Relaxed structures: AgInGa4S4Se4

In AgInGa4S4Se4, a fraction x of the S atoms was replaced by Te. Every composition used one cell of 14 atoms with 4 of these sites, and the atoms and the lattice relaxed.

AgInGa4S4Se4 (P-42m), relaxed in optB88-vdW (VASP):
{"group": "P-42m", "cell": {"a": 5.424, "c": 11.579}, "sites": [["Ag", "1a", 0, 0, 0], ["Ga", "4m", 0, 0.5, 0.2584], ["In", "1b", 0.5, 0.5, 0.5], ["S", "4n", 0.225, 0.225, 0.6174], ["Se", "4n", 0.2765, 0.2765, 0.1344]]}

AgInGa4S4Se4 (P-42m), relaxed in LDA (SIESTA):
{"group": "P-42m", "cell": {"a": 5.348, "c": 11.224}, "sites": [["Ag", "1a", 0, 0, 0], ["Ga", "4m", 0, 0.5, 0.258], ["In", "1b", 0.5, 0.5, 0.5], ["S", "4n", 0.2206, 0.2206, 0.6154], ["Se", "4n", 0.28, 0.28, 0.1306]]}

AgInGa4TeS3Se4 (Cm), relaxed in PBEsol (our DFT code):
{"group": "Cm", "cell": {"a": 7.631, "b": 7.732, "c": 11.628, "beta": 91.3}, "sites": [["Ag", "2a", 0.0023, 0, 0.999], ["Ga", "4b", 0.2393, 0.257, 0.7537], ["Ga", "4b", 0.2613, 0.2495, 0.2514], ["In", "2a", 0.0099, 0.5, 0.4936], ["S", "2a", 0.2643, 0.5, 0.6324], ["S", "4b", 0.0154, 0.2322, 0.3729], ["Se", "2a", 0.2337, 0.5, 0.132], ["Se", "2a", 0.28, 0, 0.1311], ["Se", "4b", 0.4924, 0.2222, 0.8758], ["Te", "2a", 0.1932, 0, 0.6043]]}

AgInGa4TeS3Se4 (Cm), relaxed in r2SCAN (our DFT code):
{"group": "Cm", "cell": {"a": 7.676, "b": 7.778, "c": 11.918, "beta": 91.13}, "sites": [["Ag", "2a", 0.0045, 0, 0.9997], ["Ga", "4b", 0.2388, 0.258, 0.7509], ["Ga", "4b", 0.2611, 0.2496, 0.254], ["In", "2a", 0.0104, 0.5, 0.4929], ["S", "2a", 0.2583, 0.5, 0.6323], ["S", "4b", 0.0146, 0.2364, 0.3722], ["Se", "2a", 0.2401, 0.5, 0.1389], ["Se", "2a", 0.2759, 0, 0.1382], ["Se", "4b", 0.4914, 0.228, 0.8688], ["Te", "2a", 0.1992, 0, 0.606]]}

AgInGa4TeS3Se4 (Cm), relaxed in r2SCAN+D4 (our DFT code):
{"group": "Cm", "cell": {"a": 7.647, "b": 7.744, "c": 11.784, "beta": 91.05}, "sites": [["Ag", "2a", 0.0044, 0, 0.9995], ["Ga", "4b", 0.2394, 0.2579, 0.7519], ["Ga", "4b", 0.2604, 0.2494, 0.2531], ["In", "2a", 0.0108, 0.5, 0.4929], ["S", "2a", 0.2605, 0.5, 0.6319], ["S", "4b", 0.0137, 0.2346, 0.3724], ["Se", "2a", 0.2374, 0.5, 0.1368], ["Se", "2a", 0.2779, 0, 0.1359], ["Se", "4b", 0.4917, 0.2255, 0.871], ["Te", "2a", 0.1984, 0, 0.6059]]}

AgInGa4Te2S2Se4 (P2), relaxed in HSE06 (our DFT code):
{"group": "P2", "cell": {"a": 5.641, "b": 5.444, "c": 12.223, "beta": 91.03}, "sites": [["Ag", "1a", 0, 0.9912, 0], ["Ga", "2e", 0.0308, 0.4913, 0.2481], ["Ga", "2e", 0.4918, 0.0091, 0.7558], ["In", "1d", 0.5, 0.4753, 0.5], ["S", "2e", 0.2595, 0.2289, 0.3632], ["Se", "2e", 0.2495, 0.2728, 0.8653], ["Se", "2e", 0.2814, 0.7305, 0.1324], ["Te", "2e", 0.2011, 0.7842, 0.6149]]}

AgInGa4Te2S2Se4 (P2), relaxed in PBEsol (our DFT code):
{"group": "P2", "cell": {"a": 5.619, "b": 5.378, "c": 11.834, "beta": 91.0}, "sites": [["Ag", "1a", 0, 0.9945, 0], ["Ga", "2e", 0.0296, 0.4916, 0.2437], ["Ga", "2e", 0.4934, 0.0075, 0.7614], ["In", "1d", 0.5, 0.4737, 0.5], ["S", "2e", 0.2522, 0.2208, 0.3623], ["Se", "2e", 0.2577, 0.2818, 0.8749], ["Se", "2e", 0.2857, 0.7222, 0.1217], ["Te", "2e", 0.1974, 0.792, 0.6148]]}

AgInGa4Te2S2Se4 (P2), relaxed in r2SCAN (our DFT code):
{"group": "P2", "cell": {"a": 5.646, "b": 5.427, "c": 12.127, "beta": 90.95}, "sites": [["Ag", "1a", 0, 0.9912, 0], ["Ga", "2e", 0.0302, 0.4918, 0.2459], ["Ga", "2e", 0.4927, 0.0089, 0.7582], ["In", "1d", 0.5, 0.4735, 0.5], ["S", "2e", 0.2574, 0.2277, 0.3617], ["Se", "2e", 0.2514, 0.2749, 0.8684], ["Se", "2e", 0.2826, 0.7285, 0.1289], ["Te", "2e", 0.2016, 0.7859, 0.6159]]}

AgInGa4Te2S2Se4 (P2), relaxed in optB88-vdW (VASP):
{"group": "P2", "cell": {"a": 5.697, "b": 5.467, "c": 12.011, "beta": 90.92}, "sites": [["Ag", "1a", 0, 0.9934, 0], ["Ga", "2e", 0.0285, 0.4917, 0.2437], ["Ga", "2e", 0.4943, 0.0079, 0.7608], ["In", "1d", 0.5, 0.4738, 0.5], ["S", "2e", 0.2511, 0.2218, 0.3624], ["Se", "2e", 0.2593, 0.2823, 0.8743], ["Se", "2e", 0.2869, 0.7214, 0.1227], ["Te", "2e", 0.1986, 0.7913, 0.6151]]}

AgInGa4Te2S2Se4 (P2), relaxed in r2SCAN+D4 (our DFT code):
{"group": "P2", "cell": {"a": 5.629, "b": 5.395, "c": 11.995, "beta": 90.87}, "sites": [["Ag", "1a", 0, 0.9914, 0], ["Ga", "2e", 0.0294, 0.492, 0.245], ["Ga", "2e", 0.4936, 0.0086, 0.7594], ["In", "1d", 0.5, 0.4726, 0.5], ["S", "2e", 0.255, 0.2258, 0.3618], ["Se", "2e", 0.254, 0.2778, 0.8705], ["Se", "2e", 0.2843, 0.7257, 0.1266], ["Te", "2e", 0.2015, 0.788, 0.6158]]}

AgInGa4Te2S2Se4 (P2), relaxed in LDA (SIESTA):
{"group": "P2", "cell": {"a": 5.617, "b": 5.378, "c": 11.681, "beta": 90.82}, "sites": [["Ag", "1a", 0, 0.9948, 0], ["Ga", "2e", 0.0277, 0.4918, 0.2427], ["Ga", "2e", 0.4963, 0.0078, 0.7623], ["In", "1d", 0.5, 0.4728, 0.5], ["S", "2e", 0.2464, 0.2179, 0.3637], ["Se", "2e", 0.2629, 0.2861, 0.8779], ["Se", "2e", 0.2887, 0.7179, 0.1184], ["Te", "2e", 0.1982, 0.7946, 0.6146]]}

AgInGa4Te3SSe4 (Cm), relaxed in PBEsol (our DFT code):
{"group": "Cm", "cell": {"a": 7.943, "b": 7.937, "c": 11.855, "beta": 90.87}, "sites": [["Ag", "2a", 0.0019, 0, 0.9965], ["Ga", "4b", 0.2413, 0.2598, 0.763], ["Ga", "4b", 0.2585, 0.2483, 0.2307], ["In", "2a", 0.0132, 0.5, 0.5108], ["S", "2a", 0.2628, 0.5, 0.6445], ["Se", "2a", 0.2293, 0.5, 0.1162], ["Se", "2a", 0.2814, 0, 0.1137], ["Se", "4b", 0.4926, 0.2244, 0.8783], ["Te", "2a", 0.2045, 0, 0.621], ["Te", "4b", 0.0112, 0.2126, 0.3766]]}

AgInGa4Te3SSe4 (Cm), relaxed in r2SCAN (our DFT code):
{"group": "Cm", "cell": {"a": 8.006, "b": 7.978, "c": 12.17, "beta": 90.79}, "sites": [["Ag", "2a", 0.0038, 0, 0.9968], ["Ga", "4b", 0.2406, 0.2601, 0.7603], ["Ga", "4b", 0.2585, 0.2486, 0.2337], ["In", "2a", 0.0131, 0.5, 0.5108], ["S", "2a", 0.2568, 0.5, 0.6449], ["Se", "2a", 0.2359, 0.5, 0.123], ["Se", "2a", 0.277, 0, 0.121], ["Se", "4b", 0.4917, 0.2298, 0.8712], ["Te", "2a", 0.2097, 0, 0.6223], ["Te", "4b", 0.011, 0.2182, 0.3754]]}

AgInGa4Te3SSe4 (Cm), relaxed in r2SCAN+D4 (our DFT code):
{"group": "Cm", "cell": {"a": 7.97, "b": 7.951, "c": 12.023, "beta": 90.69}, "sites": [["Ag", "2a", 0.0036, 0, 0.9967], ["Ga", "4b", 0.2414, 0.2601, 0.7614], ["Ga", "4b", 0.2576, 0.2483, 0.2325], ["In", "2a", 0.014, 0.5, 0.511], ["S", "2a", 0.2596, 0.5, 0.6446], ["Se", "2a", 0.2329, 0.5, 0.1209], ["Se", "2a", 0.2792, 0, 0.1185], ["Se", "4b", 0.4922, 0.2272, 0.8734], ["Te", "2a", 0.209, 0, 0.6224], ["Te", "4b", 0.0097, 0.2169, 0.3756]]}

AgInGa4Te4Se4 (P-42m), relaxed in PBEsol (our DFT code):
{"group": "P-42m", "cell": {"a": 5.715, "c": 11.878}, "sites": [["Ag", "1a", 0, 0, 0], ["Ga", "4m", 0, 0.5, 0.2273], ["In", "1b", 0.5, 0.5, 0.5], ["Se", "4n", 0.2762, 0.2762, 0.1137], ["Te", "4n", 0.2125, 0.2125, 0.629]]}

AgInGa4Te4Se4 (P-42m), relaxed in r2SCAN (our DFT code):
{"group": "P-42m", "cell": {"a": 5.754, "c": 12.221}, "sites": [["Ag", "1a", 0, 0, 0], ["Ga", "4m", 0, 0.5, 0.2302], ["In", "1b", 0.5, 0.5, 0.5], ["Se", "4n", 0.2709, 0.2709, 0.1209], ["Te", "4n", 0.2182, 0.2182, 0.6304]]}

AgInGa4Te4Se4 (P-42m), relaxed in optB88-vdW (VASP):
{"group": "P-42m", "cell": {"a": 5.805, "c": 12.087}, "sites": [["Ag", "1a", 0, 0, 0], ["Ga", "4m", 0, 0.5, 0.2272], ["In", "1b", 0.5, 0.5, 0.5], ["Se", "4n", 0.2774, 0.2774, 0.1143], ["Te", "4n", 0.2135, 0.2135, 0.6297]]}

AgInGa4Te4Se4 (P-42m), relaxed in r2SCAN+D4 (our DFT code):
{"group": "P-42m", "cell": {"a": 5.731, "c": 12.068}, "sites": [["Ag", "1a", 0, 0, 0], ["Ga", "4m", 0, 0.5, 0.2289], ["In", "1b", 0.5, 0.5, 0.5], ["Se", "4n", 0.2735, 0.2735, 0.1185], ["Te", "4n", 0.2169, 0.2169, 0.6303]]}

AgInGa4Te4Se4 (P-42m), relaxed in LDA (SIESTA):
{"group": "P-42m", "cell": {"a": 5.719, "c": 11.73}, "sites": [["Ag", "1a", 0, 0, 0], ["Ga", "4m", 0, 0.5, 0.2258], ["In", "1b", 0.5, 0.5, 0.5], ["Se", "4n", 0.2802, 0.2802, 0.1103], ["Te", "4n", 0.2113, 0.2113, 0.6288]]}
